Relaxed structures: Ag2Ga with Pd on 4 of 18 Ag sites

The cell and atoms relaxed within their starting symmetry. The learned potential PET-MAD chose the sites of any additives.

The crystal (Ag14Ga9Pd4), relaxed in r2SCAN:
{"group": "Cm", "cell": {"a": 9.577, "b": 13.104, "c": 8.127, "beta": 121.04}, "sites": [["Ag", "2a", 0.0428, 0, 0.405], ["Ag", "2a", 0.1027, 0, 0.7999], ["Ag", "2a", 0.2151, 0.5, 0.0798], ["Ag", "2a", 0.2663, 0.5, 0.4646], ["Ag", "4b", 0.0616, 0.3182, 0.3804], ["Ag", "4b", 0.117, 0.3464, 0.7671], ["Ag", "4b", 0.2239, 0.182, 0.0437], ["Ag", "4b", 0.3971, 0.3178, 0.7113], ["Ag", "4b", 0.4503, 0.3454, 0.0996], ["Ga", "2a", 0.1766, 0, 0.1794], ["Ga", "2a", 0.3355, 0.5, 0.8356], ["Ga", "2a", 0.4846, 0, 0.5003], ["Ga", "4b", 0.179, 0.1616, 0.6595], ["Ga", "4b", 0.3291, 0.3265, 0.3345], ["Ga", "4b", 0.4902, 0.1529, 0.9956], ["Pd", "2a", 0.3799, 0, 0.7459], ["Pd", "2a", 0.4325, 0, 0.145], ["Pd", "4b", 0.2838, 0.1497, 0.4308]]}
